Relaxed structures from a DFT study of interstitial N at the coincidence interface of B20 CoSi(001) with Ta-terminated WC-type TaN(0001)

They can include metastable forms and reference structures, such as a clean host or a free molecule. Learned potentials proposed many of the starting structures, and made any amorphous part.

A periodic cell (Co80N64Si80Ta84), relaxed in r2SCAN with the first 74 atoms held:
308
Lattice="8.7644 0 0 -4.3822 17.5288 0 -0.3116 -1.0505 22.454" pbc="T T T"
Co 3.882 3.992 0.503
Co -0.502 4.121 0.508
Co 3.947 8.681 0.545
Co -0.561 8.758 0.528
Si 7.466 1.862 0.631
Si 3.067 6.29 0.577
Si -1.336 6.476 0.585
Si 2.982 1.716 0.663
Si 3.086 10.933 0.671
Si -1.466 11.014 0.71
Co -0.606 13.179 0.732
Co -0.593 17.106 0.742
Co 4.016 17.264 0.721
Co 4.055 13.082 0.756
Si 3.081 15.164 0.82
Si 1.692 13.062 0.906
Si -1.637 15.138 0.925
Si 1.684 17.248 0.906
Si 1.688 8.6 0.998
Si 1.69 4.043 1.128
Si 6.053 4.155 1.085
Co 0.833 6.434 1.306
Co 5.19 6.435 1.349
Si 6.054 8.641 1.275
Co 0.816 10.894 1.315
Co 5.2 1.917 1.366
Co 0.803 1.946 1.489
Co 0.853 15.151 1.524
Si -2.711 17.23 1.525
Co 5.17 10.843 1.577
Si -2.705 12.961 1.594
Co -3.662 15.147 1.78
N -0.018 4.941 19.437
N -0.019 -0.039 19.543
N 2.909 -0.026 19.532
N 5.828 0.007 19.532
N 7.292 2.448 19.5
N 1.429 2.474 19.473
N 4.379 2.505 19.486
N 2.913 4.954 19.464
N 5.825 4.983 19.461
N -1.473 7.415 19.494
N 1.437 7.44 19.463
N 4.38 7.473 19.518
N 0.001 9.927 19.483
N 2.921 9.933 19.542
N -2.922 9.959 19.544
N -1.463 12.439 19.6
N 1.44 12.474 19.552
N 4.381 12.469 19.633
N -2.93 14.991 19.624
N 0.008 15.025 19.561
N 2.909 14.967 19.618
Ta -1.467 4.138 20.834
Ta 2.89 1.722 20.862
Ta 2.886 6.648 20.875
Ta -1.422 9.074 20.869
Ta 4.372 -0.806 21.004
Ta 7.263 -0.847 20.96
Ta 0.023 1.628 21.005
Ta 5.803 1.726 21.044
Ta 1.437 4.118 21.017
Ta 4.364 4.226 20.956
Ta 0.008 6.552 20.969
Ta 5.821 6.644 21.05
Ta 1.441 9.048 21.025
Ta 4.381 9.159 21.033
Ta 0.008 11.543 21.02
Ta 2.894 11.606 20.99
Ta -1.439 14.159 20.99
Ta 1.46 -0.855 21.132
Ta 1.414 14.095 21.057
Ta -2.907 11.592 21.153
Ta 4.412 14.145 21.185
Co -1.418 5.443 2.615
Co 2.977 5.406 2.645
Co 7.324 1.008 2.738
Si 3.87 3.248 2.734
Si -0.549 3.283 2.734
Si -0.508 7.74 2.699
Si 3.845 7.717 2.706
Co -1.399 9.91 2.739
Co 2.937 9.861 2.699
Co 3.006 1.027 2.827
Si -0.476 12.127 2.862
Si 3.818 12.104 2.904
Co 2.928 14.185 2.886
Si -0.495 16.411 2.949
Co -1.399 14.231 2.982
Si 3.789 16.454 2.967
Si 0.829 5.497 3.452
Si 5.219 5.495 3.474
Si 0.828 9.928 3.515
Si 0.814 1.101 3.643
Si 5.225 1.081 3.593
Co 1.718 3.239 3.602
Co 6.089 3.235 3.583
Co 1.708 7.671 3.555
Co 6.1 7.668 3.562
Si 5.218 9.906 3.618
Si 0.837 14.261 3.712
Co -2.666 12.043 3.778
Co 1.695 12.042 3.763
Si -3.566 14.267 3.826
Co -2.671 16.401 3.833
Co 1.697 16.388 3.811
Co -0.51 4.196 4.834
Co 3.9 4.19 4.844
Si -1.373 6.341 4.863
Si 3.01 6.334 4.852
Co -0.502 8.597 4.85
Co 3.884 8.579 4.861
Co 3.901 -0.179 5.05
Co 8.259 -0.18 5.045
Si 7.377 1.947 4.978
Si 3.013 1.954 4.994
Si -1.344 10.729 5.021
Si 3.013 10.716 5.008
Co 3.875 12.948 5.068
Co -0.488 12.959 5.073
Si 3.003 15.097 5.149
Si -1.36 15.107 5.164
Si 6.026 4.15 5.707
Si 1.624 4.168 5.681
Co 0.748 6.407 5.695
Co 5.153 6.404 5.729
Si 6.041 8.544 5.736
Si 1.635 8.557 5.696
Co 0.747 2.017 5.84
Si 1.624 -0.218 5.913
Si 6.022 -0.234 5.911
Co 5.162 2.016 5.854
Co 0.763 10.781 5.875
Co 5.148 10.787 5.886
Si -2.73 12.913 5.943
Si 1.646 12.909 5.924
Co -3.626 15.168 6.023
Co 0.771 15.153 6.005
Co -1.452 5.485 7.001
Co 2.95 5.487 6.981
Si -0.599 3.348 7.148
Si 3.843 3.363 7.107
Si -0.575 7.714 7.121
Si 3.843 7.737 7.06
Co -1.427 9.847 7.125
Co 2.935 9.855 7.107
Co 2.945 1.124 7.163
Co 7.325 1.117 7.16
Si -0.549 12.082 7.316
Si 3.835 12.083 7.316
Co -1.44 14.241 7.297
Co 2.947 14.233 7.281
Si -0.549 16.496 7.313
Si 3.823 16.509 7.371
Si 0.735 5.556 7.801
Co 1.67 3.339 7.884
Si 5.205 5.567 7.861
Co 1.627 7.699 7.862
Si 0.76 1.217 8.035
Si 5.21 1.202 8.028
Co 6.067 3.328 8.023
Co 6.097 7.664 7.97
Si 0.784 9.892 7.987
Si 5.242 9.922 7.984
Co 1.68 12.01 8.138
Si 0.819 14.29 8.138
Co -2.668 12.034 8.188
Si -3.586 14.319 8.152
Co -2.704 16.5 8.168
Co 1.711 16.453 8.192
Si 2.984 6.455 9.139
Co 3.878 4.325 9.236
Co 3.905 8.627 9.176
Co -0.605 4.326 9.291
Co 3.866 -0.052 9.383
Si 2.985 2.095 9.364
Co -0.538 8.604 9.351
Co 8.222 0.005 9.535
Co -0.519 13.008 9.494
Co 3.85 13.002 9.493
Si 3.013 10.691 9.584
Si -1.387 15.237 9.641
Si 1.644 4.374 9.805
Si -1.421 6.457 9.775
Si -1.366 10.774 9.788
Si 2.979 15.153 9.822
Si 7.348 2.173 9.922
Co 0.84 6.432 9.991
Co 5.005 6.517 10.023
Si 1.796 8.463 10.006
Si 5.99 4.407 10.068
Si 5.979 8.525 10.108
Si 5.968 -0.033 10.22
Si 1.676 0.096 10.19
Co 5.046 2.22 10.17
Co 0.867 2.312 10.165
Si 1.621 12.828 10.245
Co 0.839 10.561 10.264
Co 5.169 10.719 10.264
Si -2.764 13.018 10.251
Co 0.739 15.212 10.323
Co -3.557 15.306 10.338
N 2.947 4.737 11.026
Ta 2.908 6.561 12.133
Ta 2.924 1.521 12.179
Ta 7.349 4.003 12.228
Ta 4.407 4.066 12.223
Ta -0.03 6.633 12.243
Ta 4.332 9.113 12.203
Ta -1.436 9.207 12.227
Ta 2.93 11.62 12.242
Ta -0.005 1.482 12.283
Ta 1.433 4.051 12.305
Ta 5.896 6.599 12.261
Ta 0.01 11.723 12.314
Ta 4.359 14.061 12.335
Ta -1.447 14.152 12.252
Ta 2.94 16.546 12.278
Ta 0.005 16.645 12.305
Ta 5.874 1.544 12.351
Ta 1.467 9.196 12.374
Ta -2.928 11.644 12.432
Ta 1.489 14.156 12.426
Ta -2.947 16.564 12.449
N 1.457 2.393 13.718
N 4.388 2.416 13.711
N -0.001 4.942 13.722
N 2.928 4.936 13.692
N 5.856 4.924 13.699
N 1.457 7.447 13.702
N 4.386 7.441 13.677
N -1.46 7.489 13.72
N 5.839 9.943 13.749
N 0.002 -0.12 13.831
N 2.918 -0.083 13.789
N 5.842 -0.112 13.791
N 7.323 2.404 13.766
N -0.01 10.003 13.767
N 2.934 9.964 13.757
N 4.39 12.44 13.843
N -1.459 12.486 13.814
N 1.46 12.451 13.809
N -2.924 14.909 13.82
N 2.941 14.936 13.841
N -0.006 14.967 13.796
Ta 4.385 4.105 15.137
Ta 7.304 4.104 15.146
Ta -0.001 6.62 15.143
Ta 2.923 6.616 15.119
Ta 5.841 6.615 15.141
Ta 0 1.591 15.195
Ta 2.922 1.601 15.16
Ta 5.843 1.593 15.196
Ta 1.458 4.103 15.153
Ta -1.464 9.125 15.172
Ta 1.46 9.12 15.191
Ta 4.381 9.113 15.167
Ta -0.003 11.632 15.227
Ta 2.922 11.622 15.223
Ta -1.46 14.125 15.24
Ta -0.003 16.626 15.222
Ta 2.921 16.617 15.232
Ta -2.921 11.622 15.255
Ta 1.461 14.122 15.261
Ta 4.383 14.114 15.267
Ta -2.92 16.615 15.258
N 1.456 2.443 16.613
N 4.378 2.447 16.611
N 7.3 2.438 16.621
N -0.002 4.948 16.589
N 2.917 4.951 16.581
N 5.836 4.954 16.588
N -1.468 7.449 16.6
N 1.457 7.449 16.597
N 4.379 7.453 16.599
N -0.002 9.956 16.638
N 2.924 9.954 16.646
N -0.005 -0.069 16.675
N 2.917 -0.061 16.66
N 5.839 -0.062 16.663
N 5.835 9.952 16.651
N -1.466 12.463 16.695
N 1.461 12.457 16.686
N 4.38 12.458 16.708
N -2.926 14.956 16.713
N -0.005 14.966 16.691
N 2.924 14.958 16.707
Ta -1.473 4.121 18.024
Ta 1.452 4.124 18.046
Ta 4.374 4.132 18.038
Ta -0.009 6.616 18.039
Ta 2.915 6.622 18.029
Ta -0.011 1.615 18.081
Ta 2.913 1.623 18.052
Ta 5.832 1.626 18.085
Ta 5.832 6.626 18.058
Ta -1.469 9.117 18.06
Ta 1.459 9.121 18.08
Ta 4.379 9.126 18.093
Ta -0.004 11.626 18.117
Ta 2.92 11.626 18.127
Ta -1.464 14.135 18.15
Ta 1.456 14.137 18.147
Ta -2.93 16.642 18.149
Ta 2.913 16.641 18.122
Ta -0.007 16.655 18.114
Ta -2.926 11.629 18.16
Ta 4.378 14.133 18.188

A periodic cell (Co80N64Si80Ta84), relaxed in r2SCAN with the first 74 atoms held:
308
Lattice="8.7644 0 0 -4.3822 17.5288 0 -0.3116 -1.0505 22.454" pbc="T T T"
Co 3.882 3.992 0.503
Co -0.502 4.121 0.508
Co 3.947 8.681 0.545
Co -0.561 8.758 0.528
Si 7.466 1.862 0.631
Si 3.067 6.29 0.577
Si -1.336 6.476 0.585
Si 2.982 1.716 0.663
Si 3.086 10.933 0.671
Si -1.466 11.014 0.71
Co -0.606 13.179 0.732
Co -0.593 17.106 0.742
Co 4.016 17.264 0.721
Co 4.055 13.082 0.756
Si 3.081 15.164 0.82
Si 1.692 13.062 0.906
Si -1.637 15.138 0.925
Si 1.684 17.248 0.906
Si 1.688 8.6 0.998
Si 1.69 4.043 1.128
Si 6.053 4.155 1.085
Co 0.833 6.434 1.306
Co 5.19 6.435 1.349
Si 6.054 8.641 1.275
Co 0.816 10.894 1.315
Co 5.2 1.917 1.366
Co 0.803 1.946 1.489
Co 0.853 15.151 1.524
Si -2.711 17.23 1.525
Co 5.17 10.843 1.577
Si -2.705 12.961 1.594
Co -3.662 15.147 1.78
N -0.018 4.941 19.437
N -0.019 -0.039 19.543
N 2.909 -0.026 19.532
N 5.828 0.007 19.532
N 7.292 2.448 19.5
N 1.429 2.474 19.473
N 4.379 2.505 19.486
N 2.913 4.954 19.464
N 5.825 4.983 19.461
N -1.473 7.415 19.494
N 1.437 7.44 19.463
N 4.38 7.473 19.518
N 0.001 9.927 19.483
N 2.921 9.933 19.542
N -2.922 9.959 19.544
N -1.463 12.439 19.6
N 1.44 12.474 19.552
N 4.381 12.469 19.633
N -2.93 14.991 19.624
N 0.008 15.025 19.561
N 2.909 14.967 19.618
Ta -1.467 4.138 20.834
Ta 2.89 1.722 20.862
Ta 2.886 6.648 20.875
Ta -1.422 9.074 20.869
Ta 4.372 -0.806 21.004
Ta 7.263 -0.847 20.96
Ta 0.023 1.628 21.005
Ta 5.803 1.726 21.044
Ta 1.437 4.118 21.017
Ta 4.364 4.226 20.956
Ta 0.008 6.552 20.969
Ta 5.821 6.644 21.05
Ta 1.441 9.048 21.025
Ta 4.381 9.159 21.033
Ta 0.008 11.543 21.02
Ta 2.894 11.606 20.99
Ta -1.439 14.159 20.99
Ta 1.46 -0.855 21.132
Ta 1.414 14.095 21.057
Ta -2.907 11.592 21.153
Ta 4.412 14.145 21.185
Co -1.406 5.429 2.612
Co 2.987 5.391 2.642
Co 7.332 0.987 2.727
Si 3.879 3.231 2.727
Si -0.54 3.269 2.728
Si -0.499 7.72 2.707
Si 3.85 7.697 2.715
Co 2.941 9.832 2.701
Co -1.392 9.883 2.743
Co 3.017 1.004 2.817
Si -0.474 12.095 2.865
Si 3.816 12.073 2.907
Co 2.931 14.155 2.877
Si -0.491 16.383 2.941
Co -1.391 14.203 2.979
Si 3.788 16.431 2.962
Si 0.842 5.47 3.454
Si 5.233 5.468 3.469
Si 0.833 9.882 3.526
Si 5.236 1.041 3.576
Si 0.822 1.068 3.631
Co 1.732 3.208 3.594
Co 6.105 3.202 3.57
Co 1.718 7.632 3.576
Co 6.113 7.634 3.57
Si 5.221 9.865 3.62
Si 0.841 14.211 3.705
Co -2.659 11.996 3.781
Co 1.7 11.987 3.772
Si -3.565 14.222 3.815
Co 1.704 16.339 3.799
Co -2.662 16.36 3.822
Co 3.924 4.145 4.832
Co -0.482 4.151 4.828
Si -1.347 6.295 4.87
Si 3.031 6.289 4.86
Co -0.488 8.542 4.877
Co 3.901 8.527 4.884
Co 8.272 -0.233 5.033
Si 3.028 1.899 4.97
Si 7.402 1.901 4.961
Si -1.345 10.665 5.039
Si 3.016 10.652 5.027
Co -0.463 17.291 5.035
Co -0.482 12.897 5.077
Co 3.88 12.888 5.069
Si 3.008 15.04 5.137
Si -1.354 15.049 5.156
Si 1.644 4.103 5.681
Si 6.057 4.086 5.692
Co 0.773 6.336 5.729
Co 5.18 6.344 5.731
Si 1.647 8.473 5.736
Co 5.195 1.938 5.815
Co 0.769 1.953 5.82
Si 6.051 8.469 5.762
Co 0.771 10.693 5.904
Co 5.154 10.7 5.908
Si -2.733 12.845 5.939
Si 1.652 12.829 5.929
Si -2.753 17.249 5.894
Si 1.661 17.221 5.897
Co -3.623 15.105 6
Co 0.787 15.079 6
Si 3.863 3.27 7.032
Co -1.399 5.395 6.99
Co 2.968 5.407 6.969
Co 2.962 1.045 7.119
Co 7.366 1.041 7.13
Si 3.858 7.633 7.105
Co 2.949 9.748 7.132
Si -0.538 3.272 7.152
Si -0.549 7.603 7.157
Co -1.414 9.739 7.161
Si -0.546 11.989 7.29
Si 3.823 11.996 7.31
Co -1.427 14.173 7.286
Co 2.945 14.164 7.264
Si -0.533 16.421 7.274
Si 3.842 16.443 7.365
Si 5.269 5.465 7.83
Co 1.699 3.248 7.882
Si 0.789 5.426 7.86
Co 1.672 7.561 7.934
Si 0.773 1.134 8.031
Si 5.246 1.118 7.979
Co 6.141 3.2 7.975
Co 6.114 7.536 8.022
Si 0.814 9.766 8.02
Si 5.215 9.797 8.014
Co -2.697 11.945 8.142
Co 1.699 11.905 8.148
Si -3.593 14.248 8.112
Si 0.822 14.217 8.144
Co -2.698 16.437 8.134
Co 1.743 16.376 8.187
Co 3.968 4.18 9.055
Si 3.016 6.263 9.228
Co 3.911 -0.134 9.314
Si 3.017 2 9.295
Co -0.534 4.185 9.33
Co 3.882 8.479 9.253
Co -0.499 8.406 9.377
Co -0.483 12.808 9.439
Si -1.378 10.521 9.518
Co 3.805 12.936 9.468
Co 8.279 -0.116 9.606
Si -1.359 15.18 9.551
Si 2.994 10.557 9.671
Si 7.383 2.085 9.932
Si 1.951 4.196 9.925
Si -1.383 6.274 9.893
Si 2.993 15.104 9.863
Si 5.992 4.227 10.018
Co 5.036 2.127 10.115
Co 0.916 2.213 10.142
Co 0.91 6.166 10.063
Co 5.026 6.298 10.079
Si 1.737 8.275 10.101
Si 5.99 -0.068 10.204
Si 1.784 0.017 10.164
Si 5.976 8.376 10.154
Si 1.633 12.793 10.243
Si -2.852 12.942 10.161
Co 0.798 10.474 10.277
Co 5.186 10.582 10.254
Co -3.491 15.18 10.308
Co 0.725 15.185 10.302
N -1.435 12.636 11.174
Ta 4.343 4.156 12.107
Ta 2.902 6.654 12.128
Ta 2.896 1.605 12.157
Ta 7.325 4.073 12.236
Ta -1.423 9.239 12.216
Ta 4.354 9.17 12.243
Ta -0.027 1.549 12.285
Ta 5.847 1.607 12.328
Ta 1.41 4.153 12.3
Ta -0.018 6.686 12.269
Ta 5.872 6.667 12.296
Ta 2.937 11.653 12.255
Ta -0.003 11.761 12.336
Ta 4.356 14.106 12.343
Ta 2.915 16.59 12.296
Ta -0.01 16.704 12.282
Ta 1.479 9.244 12.39
Ta -2.9 11.683 12.43
Ta 1.491 14.19 12.425
Ta -1.466 14.263 12.355
Ta -2.993 16.637 12.435
N 1.443 2.437 13.702
N 4.363 2.468 13.673
N -0.031 5.01 13.726
N 2.912 4.985 13.658
N 5.833 4.96 13.669
N -1.464 7.529 13.73
N 1.458 7.491 13.723
N 4.385 7.485 13.71
N -0.027 -0.068 13.834
N 5.826 -0.063 13.778
N 2.9 -0.033 13.766
N 7.303 2.464 13.755
N -0.008 10.034 13.773
N 2.942 10 13.784
N 5.835 9.984 13.756
N 1.459 12.491 13.822
N 4.392 12.475 13.843
N -2.94 14.961 13.837
N -0.006 15.013 13.813
N -1.452 12.519 13.851
N 2.929 14.974 13.852
Ta 2.908 1.637 15.145
Ta 1.447 4.139 15.14
Ta 4.369 4.139 15.105
Ta 7.29 4.14 15.144
Ta 2.917 6.646 15.122
Ta -0.014 1.631 15.189
Ta 5.827 1.632 15.182
Ta 5.834 6.647 15.152
Ta -0.009 6.657 15.155
Ta 4.382 9.148 15.186
Ta -1.465 9.159 15.175
Ta 1.459 9.153 15.204
Ta -0.001 11.661 15.242
Ta 2.923 11.653 15.232
Ta -0.013 16.665 15.216
Ta 2.908 16.654 15.234
Ta -2.925 11.652 15.264
Ta 4.378 14.147 15.271
Ta -1.464 14.164 15.262
Ta 1.457 14.155 15.265
Ta -2.933 16.653 15.253
N 1.448 2.47 16.605
N 4.368 2.474 16.596
N 7.289 2.462 16.615
N -0.008 4.97 16.588
N 2.912 4.97 16.573
N 5.825 4.972 16.582
N -1.472 7.471 16.607
N 1.456 7.47 16.604
N 4.375 7.473 16.605
N -0.004 9.976 16.648
N -0.012 -0.043 16.674
N 2.909 -0.035 16.654
N 5.83 -0.034 16.659
N 2.923 9.977 16.656
N 5.835 9.975 16.66
N -1.468 12.484 16.705
N 1.461 12.482 16.693
N 4.378 12.481 16.714
N -2.933 14.983 16.719
N -0.008 14.992 16.697
N 2.919 14.982 16.709
Ta 2.909 1.637 18.046
Ta -1.478 4.133 18.022
Ta 1.449 4.135 18.043
Ta 4.37 4.142 18.031
Ta -0.011 6.627 18.043
Ta 2.913 6.631 18.03
Ta -0.016 1.628 18.078
Ta 5.828 1.639 18.08
Ta 5.829 6.636 18.06
Ta -1.47 9.128 18.064
Ta 1.458 9.132 18.085
Ta 4.378 9.137 18.099
Ta -0.005 11.638 18.122
Ta 2.919 11.638 18.131
Ta 1.454 14.15 18.15
Ta -2.934 16.657 18.148
Ta -0.01 16.669 18.113
Ta 2.909 16.656 18.121
Ta -2.928 11.641 18.165
Ta -1.466 14.149 18.155
Ta 4.376 14.146 18.19

A periodic cell (Co80N64Si80Ta84), relaxed in r2SCAN with the first 74 atoms held:
308
Lattice="8.7644 0 0 -4.3822 17.5288 0 -0.3116 -1.0505 22.454" pbc="T T T"
Co 3.882 3.992 0.503
Co -0.502 4.121 0.508
Co 3.947 8.681 0.545
Co -0.561 8.758 0.528
Si 7.466 1.862 0.631
Si 3.067 6.29 0.577
Si -1.336 6.476 0.585
Si 2.982 1.716 0.663
Si 3.086 10.933 0.671
Si -1.466 11.014 0.71
Co -0.606 13.179 0.732
Co -0.593 17.106 0.742
Co 4.016 17.264 0.721
Co 4.055 13.082 0.756
Si 3.081 15.164 0.82
Si 1.692 13.062 0.906
Si -1.637 15.138 0.925
Si 1.684 17.248 0.906
Si 1.688 8.6 0.998
Si 1.69 4.043 1.128
Si 6.053 4.155 1.085
Co 0.833 6.434 1.306
Co 5.19 6.435 1.349
Si 6.054 8.641 1.275
Co 0.816 10.894 1.315
Co 5.2 1.917 1.366
Co 0.803 1.946 1.489
Co 0.853 15.151 1.524
Si -2.711 17.23 1.525
Co 5.17 10.843 1.577
Si -2.705 12.961 1.594
Co -3.662 15.147 1.78
N -0.018 4.941 19.437
N -0.019 -0.039 19.543
N 2.909 -0.026 19.532
N 5.828 0.007 19.532
N 7.292 2.448 19.5
N 1.429 2.474 19.473
N 4.379 2.505 19.486
N 2.913 4.954 19.464
N 5.825 4.983 19.461
N -1.473 7.415 19.494
N 1.437 7.44 19.463
N 4.38 7.473 19.518
N 0.001 9.927 19.483
N 2.921 9.933 19.542
N -2.922 9.959 19.544
N -1.463 12.439 19.6
N 1.44 12.474 19.552
N 4.381 12.469 19.633
N -2.93 14.991 19.624
N 0.008 15.025 19.561
N 2.909 14.967 19.618
Ta -1.467 4.138 20.834
Ta 2.89 1.722 20.862
Ta 2.886 6.648 20.875
Ta -1.422 9.074 20.869
Ta 4.372 -0.806 21.004
Ta 7.263 -0.847 20.96
Ta 0.023 1.628 21.005
Ta 5.803 1.726 21.044
Ta 1.437 4.118 21.017
Ta 4.364 4.226 20.956
Ta 0.008 6.552 20.969
Ta 5.821 6.644 21.05
Ta 1.441 9.048 21.025
Ta 4.381 9.159 21.033
Ta 0.008 11.543 21.02
Ta 2.894 11.606 20.99
Ta -1.439 14.159 20.99
Ta 1.46 -0.855 21.132
Ta 1.414 14.095 21.057
Ta -2.907 11.592 21.153
Ta 4.412 14.145 21.185
Co -1.387 5.438 2.614
Co 3.007 5.399 2.643
Co 7.357 1.001 2.735
Si 3.903 3.244 2.731
Si -0.517 3.281 2.734
Si -0.48 7.735 2.704
Si 3.87 7.712 2.714
Co 2.957 9.846 2.702
Co -1.375 9.896 2.739
Co 3.039 1.013 2.818
Si -0.455 12.113 2.862
Si 3.836 12.091 2.909
Co 2.951 14.17 2.884
Si -0.466 16.399 2.943
Co -1.371 14.216 2.976
Si 3.814 16.449 2.97
Si 0.868 5.491 3.454
Si 5.259 5.487 3.469
Si 0.854 9.908 3.522
Si 0.853 1.087 3.638
Si 5.265 1.064 3.582
Co 1.76 3.225 3.6
Co 6.133 3.22 3.582
Co 1.739 7.654 3.573
Co 6.137 7.656 3.569
Si 5.246 9.889 3.62
Si 0.865 14.236 3.706
Co -2.636 12.019 3.779
Co 1.723 12.013 3.772
Si -3.536 14.244 3.819
Co -2.636 16.379 3.826
Co 1.734 16.363 3.809
Co -0.441 4.182 4.834
Co 3.965 4.171 4.835
Si 3.067 6.319 4.85
Si -1.308 6.328 4.867
Co -0.452 8.574 4.87
Co 3.933 8.558 4.876
Co 3.964 -0.213 5.039
Si 3.079 1.928 4.973
Si 7.448 1.929 4.974
Si -1.306 10.701 5.034
Si 3.053 10.687 5.02
Co 8.316 -0.206 5.05
Co -0.446 12.925 5.075
Co 3.92 12.915 5.073
Si 3.052 15.068 5.143
Si -1.314 15.076 5.153
Si 1.695 4.141 5.682
Si 6.106 4.129 5.698
Co 0.812 6.381 5.728
Co 5.219 6.384 5.719
Si 1.685 8.521 5.725
Co 0.825 1.987 5.83
Co 5.249 1.975 5.828
Si 6.095 8.517 5.753
Si 1.69 -0.252 5.901
Si 6.093 -0.268 5.91
Co 0.807 10.739 5.896
Co 5.195 10.748 5.901
Si -2.686 12.876 5.943
Si 1.691 12.868 5.927
Co -3.569 15.128 6.013
Co 0.827 15.108 5.988
Si 3.929 3.318 7.044
Co -1.348 5.456 6.999
Co 3.027 5.455 6.96
Co 3.046 1.084 7.126
Si -0.452 3.35 7.138
Si 3.907 7.69 7.081
Co -1.365 9.801 7.15
Co 2.989 9.808 7.123
Co 7.449 1.088 7.17
Si -0.495 7.675 7.164
Si -0.495 12.039 7.322
Si 3.885 12.038 7.324
Co -1.382 14.198 7.285
Co 3.009 14.189 7.268
Si -0.475 16.449 7.28
Si 3.905 16.462 7.363
Si 5.313 5.536 7.824
Co 1.791 3.313 7.898
Si 0.865 5.503 7.865
Co 1.72 7.639 7.92
Si 0.896 1.158 8.019
Si 5.319 1.162 7.999
Co 6.222 3.276 8
Co 6.168 7.615 8.004
Si 0.844 9.834 8.018
Si 5.292 9.868 8.002
Co 1.737 11.966 8.144
Si 0.879 14.244 8.126
Si -3.529 14.267 8.145
Co -2.627 16.449 8.147
Co -2.619 11.985 8.188
Co 1.791 16.383 8.155
Co 4.029 4.245 9.072
Si 3.061 6.323 9.184
Co 3.958 8.568 9.2
Co 3.996 -0.116 9.322
Si 3.155 2.052 9.322
Co -0.414 4.301 9.31
Co -0.464 8.536 9.416
Si 7.627 2.086 9.476
Co -0.46 12.966 9.489
Co 3.904 12.951 9.502
Co 8.346 -0.11 9.575
Si 3.06 10.639 9.606
Si -1.318 15.182 9.608
Si -1.331 6.389 9.792
Si -1.318 10.716 9.759
Si 3.048 15.111 9.823
Si 2.013 4.276 9.963
Si 6.049 4.384 10.033
Co 5.04 6.419 10.047
Co 1.063 2.227 10.104
Co 5.188 2.162 10.14
Co 0.979 6.309 10.086
Si 1.863 8.396 10.055
Si 6.02 8.451 10.141
Si 6.054 -0.124 10.202
Si 1.863 0.033 10.16
Si 1.672 12.811 10.245
Si -2.701 12.974 10.249
Co 0.882 10.537 10.277
Co 5.223 10.666 10.282
Co -3.479 15.246 10.324
Co 0.801 15.189 10.302
N 7.038 2.333 11.133
Ta 4.307 4.17 12.101
Ta 2.878 6.611 12.139
Ta -0.084 1.536 12.249
Ta 2.86 1.588 12.175
Ta 4.315 9.132 12.213
Ta -1.456 9.24 12.239
Ta 1.355 4.122 12.297
Ta 7.249 4.066 12.282
Ta -0.06 6.648 12.271
Ta 5.856 6.652 12.279
Ta 2.92 11.629 12.256
Ta -0.004 11.741 12.305
Ta 4.35 14.067 12.325
Ta -1.467 14.163 12.253
Ta 2.894 16.54 12.298
Ta -0.06 16.655 12.267
Ta 5.742 1.541 12.428
Ta 1.442 9.212 12.382
Ta -2.948 11.657 12.442
Ta 1.467 14.161 12.426
Ta -3.001 16.597 12.423
N 1.407 2.41 13.696
N 4.311 2.456 13.725
N -0.054 4.987 13.743
N 2.88 4.967 13.666
N 5.798 4.952 13.691
N -1.487 7.513 13.734
N 1.429 7.468 13.716
N 4.359 7.471 13.699
N -0.041 -0.082 13.812
N 2.874 -0.064 13.766
N 5.798 -0.111 13.804
N 7.257 2.429 13.77
N -0.028 10.017 13.772
N 2.914 9.976 13.768
N 5.818 9.96 13.763
N -1.475 12.498 13.814
N 1.443 12.46 13.811
N 4.373 12.455 13.849
N -2.947 14.931 13.802
N 2.916 14.94 13.848
N -0.032 14.982 13.789
Ta 1.423 4.122 15.14
Ta 4.342 4.125 15.115
Ta 2.896 6.631 15.122
Ta -0.035 1.61 15.184
Ta 2.881 1.616 15.154
Ta 5.799 1.607 15.214
Ta 7.266 4.125 15.158
Ta -0.029 6.64 15.158
Ta 5.814 6.633 15.152
Ta -1.482 9.141 15.18
Ta 1.441 9.136 15.199
Ta 4.363 9.131 15.179
Ta -0.019 11.646 15.228
Ta 2.907 11.636 15.229
Ta -1.48 14.14 15.236
Ta -2.951 16.633 15.243
Ta -0.035 16.637 15.214
Ta 2.893 16.631 15.228
Ta -2.936 11.637 15.261
Ta 1.44 14.134 15.261
Ta 4.364 14.13 15.265
N 7.277 2.449 16.622
N 1.43 2.456 16.607
N 4.347 2.464 16.608
N -0.022 4.959 16.593
N 2.894 4.959 16.576
N 5.808 4.964 16.588
N -1.486 7.461 16.609
N 1.442 7.461 16.603
N 4.362 7.464 16.604
N -0.014 9.968 16.643
N -0.024 -0.056 16.67
N 2.893 -0.052 16.654
N 5.816 -0.055 16.665
N 2.911 9.966 16.652
N 5.822 9.964 16.658
N -1.477 12.474 16.696
N 1.449 12.468 16.687
N 4.368 12.47 16.71
N -2.941 14.967 16.709
N -0.022 14.976 16.688
N 2.909 14.967 16.706
Ta 2.899 1.629 18.049
Ta -1.486 4.127 18.026
Ta 1.441 4.129 18.043
Ta 4.361 4.137 18.035
Ta -0.018 6.622 18.044
Ta 2.906 6.627 18.03
Ta -0.023 1.62 18.078
Ta 5.82 1.631 18.087
Ta 5.821 6.631 18.061
Ta -1.476 9.123 18.065
Ta 1.452 9.127 18.084
Ta 4.372 9.132 18.097
Ta -0.011 11.632 18.119
Ta 2.913 11.632 18.129
Ta -1.472 14.142 18.148
Ta 1.448 14.143 18.146
Ta -2.94 16.648 18.145
Ta 2.903 16.647 18.12
Ta -0.018 16.66 18.113
Ta -2.933 11.636 18.162
Ta 4.371 14.139 18.187
